Relaxed structures: Cu(111) on ZrO2(110) (polar orthorhombic hafnia structure)

The metal film is strained to fit the substrate, and the learned potential PET-MAD placed it. DFT then relaxed the substrate's upper half and the film's two nearest planes, with the rest of the film rigid.

The substrate's slab alone (48 O and 24 Zr atoms), relaxed in r2SCAN+rVV10:
72
Lattice="0 5.0843 0 -14.6153 0 0 0 0 28.8282" pbc="T T F"
O -9.794 1.207 5.5
O -2.486 1.207 5.5
O -14.202 3.432 5.522
O -6.895 3.432 5.522
O -9.684 3.839 5.686
O -2.376 3.839 5.686
Zr -11.385 0.017 5.941
Zr -4.077 0.017 5.941
O -13.302 0.846 6.035
O -5.995 0.846 6.035
Zr -8.015 5.009 5.969
Zr -0.707 5.009 5.969
O -11.787 3.279 6.818
O -4.48 3.279 6.818
Zr -9.81 2.534 7.251
Zr -2.503 2.534 7.251
Zr -13.64 2.565 7.267
Zr -6.332 2.565 7.267
O -8.114 1.271 7.598
O -0.806 1.271 7.598
O -10.989 0.742 7.717
O -3.681 0.742 7.717
O -8.056 3.832 7.718
O -0.748 3.832 7.718
O -13.272 1.263 9.092
O -5.965 1.263 9.092
O -10.411 3.255 9.13
O -3.103 3.255 9.13
O -13.171 3.813 9.201
O -5.863 3.813 9.201
Zr -7.686 0.022 9.422
Zr -0.378 0.022 9.422
Zr -11.505 5.067 9.591
Zr -4.197 5.067 9.591
O -9.514 0.711 10.001
O -2.206 0.711 10.001
O -7.998 3.253 10.467
O -0.691 3.253 10.467
Zr -13.325 2.525 10.867
Zr -6.017 2.525 10.867
Zr -9.836 2.566 11.035
Zr -2.528 2.566 11.035
O -14.42 0.713 11.326
O -7.113 0.713 11.326
O -11.659 1.271 11.256
O -4.352 1.271 11.256
O -11.557 3.806 11.364
O -4.25 3.806 11.364
O -9.466 1.292 12.739
O -2.158 1.292 12.739
O -13.837 3.287 12.742
O -6.529 3.287 12.742
O -9.408 3.815 12.859
O -2.101 3.815 12.859
Zr -11.189 0.025 13.191
Zr -3.882 0.025 13.191
Zr -7.71 5.077 13.206
Zr -0.403 5.077 13.206
O -13.042 0.739 13.638
O -5.734 0.739 13.638
O -11.525 3.392 14.424
O -4.218 3.392 14.424
Zr -9.507 2.47 14.488
Zr -2.199 2.47 14.488
Zr -13.443 2.56 14.518
Zr -6.135 2.56 14.518
O -7.838 1.299 14.77
O -0.53 1.299 14.77
O -10.629 0.894 14.935
O -3.321 0.894 14.935
O -7.727 3.751 14.958
O -0.42 3.751 14.958

The strained film alone (56 Cu atoms), relaxed in r2SCAN+rVV10:
56
Lattice="0 5.0843 0 -14.6153 0 0 0 0 28.8282" pbc="T T F"
Cu -0.121 0.26 17.093
Cu -4.297 0.624 17.093
Cu -8.473 0.987 17.093
Cu -12.649 1.35 17.093
Cu -2.209 1.713 17.093
Cu -6.385 2.076 17.093
Cu -10.561 2.439 17.093
Cu -0.121 2.802 17.093
Cu -4.297 3.166 17.093
Cu -8.473 3.529 17.093
Cu -12.649 3.892 17.093
Cu -2.209 4.255 17.093
Cu -6.385 4.618 17.093
Cu -10.561 4.981 17.093
Cu -13.303 0.056 19.162
Cu -2.863 0.419 19.162
Cu -7.039 0.782 19.162
Cu -11.215 1.146 19.162
Cu -0.776 1.509 19.162
Cu -4.951 1.872 19.162
Cu -9.127 2.235 19.162
Cu -13.303 2.598 19.162
Cu -2.863 2.961 19.162
Cu -7.039 3.325 19.162
Cu -11.215 3.688 19.162
Cu -0.776 4.051 19.162
Cu -4.951 4.414 19.162
Cu -9.127 4.777 19.162
Cu -1.432 0.223 21.239
Cu -5.608 0.587 21.239
Cu -9.783 0.95 21.239
Cu -13.959 1.313 21.239
Cu -3.52 1.676 21.239
Cu -7.696 2.039 21.239
Cu -11.871 2.402 21.239
Cu -1.432 2.766 21.239
Cu -5.608 3.129 21.239
Cu -9.783 3.492 21.239
Cu -13.959 3.855 21.239
Cu -3.52 4.218 21.239
Cu -7.696 4.582 21.239
Cu -11.871 4.945 21.239
Cu -0.04 0.102 23.295
Cu -4.216 0.466 23.295
Cu -8.391 0.829 23.295
Cu -12.567 1.192 23.295
Cu -2.128 1.555 23.295
Cu -6.303 1.918 23.295
Cu -10.479 2.281 23.295
Cu -0.04 2.645 23.295
Cu -4.216 3.008 23.295
Cu -8.391 3.371 23.295
Cu -12.567 3.734 23.295
Cu -2.128 4.097 23.295
Cu -6.303 4.46 23.295
Cu -10.479 4.824 23.295
